Relaxed structures: Ti4RhAg

The outermost plane of Rh on both faces of a (110) film of Ti4RhAg was replaced by Cu, Ir or Au. The film has 24 atoms in its cell. They relaxed, at the in-plane lattice that an earlier step gave it.

A (110) film of Ti4RhAg, about 8 Å thick, relaxed in PBEsol:
24
Lattice="10.5638 0 0 0 4.2406 0 0 0 19.3609" pbc="T T F"
Ti 1.457 0 6.502
Ti 9.107 0 6.502
Ag 5.282 0 6.637
Rh 0 2.12 6.591
Ti 3.394 2.12 6.636
Ti 7.17 2.12 6.636
Rh 0 0 8.619
Ti 3.315 0 8.578
Ti 7.249 0 8.578
Ti 1.589 2.12 8.594
Ti 8.975 2.12 8.594
Ag 5.282 2.12 8.668
Ag 5.282 0 10.693
Rh 0 2.12 10.742
Ti 1.589 0 10.767
Ti 8.975 0 10.767
Ti 3.315 2.12 10.782
Ti 7.249 2.12 10.782
Ti 3.394 0 12.725
Ti 7.17 0 12.725
Ag 5.282 2.12 12.724
Rh 0 0 12.77
Ti 1.457 2.12 12.859
Ti 9.107 2.12 12.859

A (110) film of Ti4RhAg, about 8 Å thick, relaxed in r2SCAN:
24
Lattice="10.5638 0 0 0 4.2406 0 0 0 19.3609" pbc="T T F"
Ti 1.457 0 6.446
Ti 9.107 0 6.446
Ag 5.282 0 6.556
Rh 0 2.12 6.563
Ti 3.404 2.12 6.586
Ti 7.16 2.12 6.586
Rh 0 0 8.598
Ti 3.324 0 8.559
Ti 7.24 0 8.559
Ti 1.593 2.12 8.583
Ag 5.282 2.12 8.645
Ti 8.97 2.12 8.583
Ag 5.282 0 10.716
Ti 1.593 0 10.778
Ti 8.97 0 10.778
Rh 0 2.12 10.763
Ti 3.324 2.12 10.802
Ti 7.24 2.12 10.802
Rh 0 0 12.798
Ti 3.404 0 12.774
Ti 7.16 0 12.774
Ag 5.282 2.12 12.805
Ti 1.457 2.12 12.915
Ti 9.107 2.12 12.915

A (110) film of Ti4RhAg, about 8 Å thick, with Cu for the outermost Rh, spin-polarized, relaxed in PBEsol:
24
Lattice="10.5638 0 0 0 4.2406 0 0 0 19.3575" pbc="T T F"
Ti 1.573 0 6.531
Ti 8.991 0 6.531
Ag 5.282 0 6.627
Cu 0 2.12 6.578
Ti 3.371 2.12 6.612
Ti 7.193 2.12 6.612
Rh 0 0 8.567
Ti 3.328 0 8.607
Ti 7.236 0 8.607
Ti 1.581 2.12 8.597
Ti 8.983 2.12 8.597
Ag 5.282 2.12 8.683
Ag 5.282 0 10.674
Ti 1.581 0 10.76
Ti 8.983 0 10.76
Rh 0 2.12 10.791
Ti 3.328 2.12 10.751
Ti 7.236 2.12 10.751
Ti 3.371 0 12.745
Ti 7.193 0 12.745
Ag 5.282 2.12 12.73
Cu 0 0 12.78
Ti 1.573 2.12 12.827
Ti 8.991 2.12 12.827

A (110) film of Ti4RhAg, about 8 Å thick, with Cu for the outermost Rh, spin-polarized, relaxed in r2SCAN (doubtful):
24
Lattice="10.5638 0 0 0 4.2406 0 0 0 19.3575" pbc="T T F"
Ti 1.567 0 6.461
Ti 8.996 0 6.461
Ti 3.349 2.12 6.526
Ti 7.215 2.12 6.526
Ag 5.282 0 6.566
Cu 0 2.12 6.562
Rh 0 0 8.571
Ti 3.336 0 8.594
Ti 7.228 0 8.594
Ti 1.579 2.12 8.582
Ti 8.985 2.12 8.582
Ag 5.282 2.12 8.665
Ag 5.282 0 10.693
Ti 1.579 0 10.776
Ti 8.985 0 10.776
Rh 0 2.12 10.786
Ti 3.336 2.12 10.763
Ti 7.228 2.12 10.763
Cu 0 0 12.796
Ti 3.349 0 12.832
Ti 7.215 0 12.832
Ag 5.282 2.12 12.791
Ti 1.567 2.12 12.896
Ti 8.996 2.12 12.896

A (110) film of Ti4RhAg, about 8 Å thick, with Ir for the outermost Rh, spin-polarized, relaxed in PBEsol:
24
Lattice="10.5638 0 0 0 4.2406 0 0 0 19.3575" pbc="T T F"
Ti 1.471 0 6.454
Ti 9.093 0 6.454
Ag 5.282 0 6.622
Ir 0 2.12 6.598
Ti 3.337 2.12 6.614
Ti 7.227 2.12 6.614
Rh 0 0 8.623
Ti 3.321 0 8.584
Ti 7.243 0 8.584
Ti 1.58 2.12 8.601
Ti 8.983 2.12 8.601
Ag 5.282 2.12 8.669
Ag 5.282 0 10.688
Rh 0 2.12 10.735
Ti 1.58 0 10.756
Ti 8.983 0 10.756
Ti 3.321 2.12 10.774
Ti 7.243 2.12 10.774
Ti 3.337 0 12.743
Ti 7.227 0 12.743
Ag 5.282 2.12 12.736
Ir 0 0 12.759
Ti 1.471 2.12 12.903
Ti 9.093 2.12 12.903

A (110) film of Ti4RhAg, about 8 Å thick, with Ir for the outermost Rh, spin-polarized, relaxed in r2SCAN (doubtful):
24
Lattice="10.5638 0 0 0 4.2406 0 0 0 19.3575" pbc="T T F"
Ti 1.484 0 6.398
Ti 9.079 0 6.398
Ti 3.319 2.12 6.533
Ti 7.245 2.12 6.533
Ag 5.282 0 6.554
Ir 0 2.12 6.552
Rh 0 0 8.605
Ti 3.327 0 8.582
Ti 7.236 0 8.582
Ti 1.569 2.12 8.58
Ti 8.995 2.12 8.58
Ag 5.282 2.12 8.66
Ag 5.282 0 10.698
Ti 1.569 0 10.778
Ti 8.995 0 10.778
Rh 0 2.12 10.752
Ti 3.327 2.12 10.775
Ti 7.236 2.12 10.775
Ir 0 0 12.806
Ti 3.319 0 12.825
Ti 7.245 0 12.825
Ag 5.282 2.12 12.803
Ti 1.484 2.12 12.959
Ti 9.079 2.12 12.959

A (110) film of Ti4RhAg, about 8 Å thick, with Au for the outermost Rh, spin-polarized, relaxed in PBEsol:
24
Lattice="10.5638 0 0 0 4.2406 0 0 0 19.3575" pbc="T T F"
Au 0 2.12 6.35
Ti 1.628 0 6.486
Ti 8.936 0 6.486
Ag 5.282 0 6.63
Ti 3.385 2.12 6.605
Ti 7.179 2.12 6.605
Rh 0 0 8.586
Ti 3.324 0 8.61
Ti 7.24 0 8.61
Ti 1.567 2.12 8.593
Ti 8.996 2.12 8.593
Ag 5.282 2.12 8.687
Ag 5.282 0 10.671
Ti 3.324 2.12 10.748
Ti 7.24 2.12 10.748
Ti 1.567 0 10.764
Ti 8.996 0 10.764
Rh 0 2.12 10.772
Ag 5.282 2.12 12.728
Ti 3.385 0 12.753
Ti 7.179 0 12.753
Ti 1.628 2.12 12.872
Ti 8.936 2.12 12.872
Au 0 0 13.008

A (110) film of Ti4RhAg, about 8 Å thick, with Au for the outermost Rh, spin-polarized, relaxed in r2SCAN:
24
Lattice="10.5638 0 0 0 4.2406 0 0 0 19.3575" pbc="T T F"
Au 0 2.12 6.349
Ti 1.652 0 6.411
Ti 8.912 0 6.411
Ti 3.375 2.12 6.524
Ti 7.189 2.12 6.524
Ag 5.282 0 6.566
Rh 0 0 8.575
Ti 3.333 0 8.594
Ti 7.23 0 8.594
Ti 1.573 2.12 8.588
Ti 8.991 2.12 8.588
Ag 5.282 2.12 8.671
Ag 5.282 0 10.686
Ti 1.573 0 10.77
Ti 8.991 0 10.77
Rh 0 2.12 10.782
Ti 3.333 2.12 10.763
Ti 7.23 2.12 10.763
Ti 3.375 0 12.834
Ti 7.189 0 12.834
Ag 5.282 2.12 12.792
Ti 1.652 2.12 12.946
Ti 8.912 2.12 12.946
Au 0 0 13.008
